Relaxed surfaces of SbNiZn2Cu (P3m1)

Miller indices refer to the conventional cell with roughly a = 4.2 Å, c = 5.1 Å. A slab's termination, or an adsorbate's site, needn't be the most stable one. Unless it was free, the lattice is the bulk crystal's, which may come from another functional.

A (01-11) slab (3 Cu, 3 Ni, 3 Sb and 6 Zn atoms), relaxed in RPBE with the first 5 atoms held:
15
Lattice="4.3168 0 0 -2.1584 6.4174 0 0 0 22.1058" pbc="T T F"
Zn 0 5.477 10.179
Cu 0 0.744 10.505
Sb 2.158 2.337 10.896
Ni 0 3.424 11.651
Zn 2.158 5.177 11.927
Sb 0 0.254 7.393
Cu 0 5.127 7.729
Zn 2.158 3.788 7.863
Ni 2.158 1.161 8.676
Zn 0 2.765 8.716
Zn 0 1.323 13.255
Cu 2.158 2.884 13.48
Zn 2.158 0.236 14.056
Ni 2.158 5.365 14.281
Sb 0 3.951 14.713

A (01-11) slab with H added as an adsorbate (6 Cu, 1 H, 6 Ni, 6 Sb and 12 Zn atoms), relaxed in RPBE with the first 16 atoms held:
31
Lattice="2.1584 6.4174 0 -8.6337 0 0 0 0 22.1058" pbc="T T F"
Sb -4.317 3.951 6.143
Sb 0 3.951 6.143
Ni -6.475 5.365 6.574
Ni -2.158 5.365 6.574
Zn -6.475 0.236 6.8
Zn -2.158 0.236 6.8
Cu -6.475 2.884 7.375
Cu -2.158 2.884 7.375
Zn -4.317 1.323 7.601
Zn 0 1.323 7.601
Zn -6.475 5.177 8.929
Zn -2.158 5.177 8.929
Ni -4.317 3.424 9.205
Ni 0 3.424 9.205
Sb -6.475 2.337 9.96
Sb -2.158 2.337 9.96
Zn -4.274 5.577 10.49
Zn -0.035 5.504 10.646
Cu -4.306 0.658 10.687
Cu 0.009 0.434 10.847
Zn 0.017 2.913 11.869
Zn -4.351 2.917 12.089
Ni -2.133 1.205 12.222
Ni -6.456 1.313 12.238
Zn -2.15 3.916 12.894
Cu -4.413 5.27 13.03
Cu 0.099 5.231 13.243
Zn -6.46 3.741 13.266
Sb -4.315 0.315 13.467
Sb 0.04 0.58 13.589
H 0.849 4.278 14.317

A (01-11) slab with H added as an adsorbate (6 Cu, 1 H, 6 Ni, 6 Sb and 12 Zn atoms), relaxed in RPBE with the first 16 atoms held:
31
Lattice="2.1584 6.4174 0 -8.6337 0 0 0 0 22.1058" pbc="T T F"
Sb -4.317 0.254 6.143
Sb 0 0.254 6.143
Cu -4.317 5.127 6.479
Cu 0 5.127 6.479
Zn -6.475 3.788 6.613
Zn -2.158 3.788 6.613
Ni -6.475 1.161 7.426
Ni -2.158 1.161 7.426
Zn -4.317 2.765 7.466
Zn 0 2.765 7.466
Zn -4.317 5.477 8.929
Zn 0 5.477 8.929
Cu -4.317 0.744 9.255
Cu 0 0.744 9.255
Sb -6.475 2.337 9.646
Sb -2.158 2.337 9.646
Ni -4.318 3.511 10.612
Ni 0.001 3.531 10.621
Zn -6.461 5.085 10.626
Zn -2.171 5.073 10.585
Zn -0.016 1.277 11.904
Zn -4.353 1.261 11.98
Cu -6.483 2.86 12.249
Cu -2.154 2.764 12.257
Zn -2.194 0.17 12.753
Zn -6.446 0.231 12.924
Ni -2.189 5.285 12.958
Ni -6.471 5.355 13.069
Sb -4.306 3.889 13.445
Sb -0.011 3.927 13.464
H -8.143 0.204 13.787
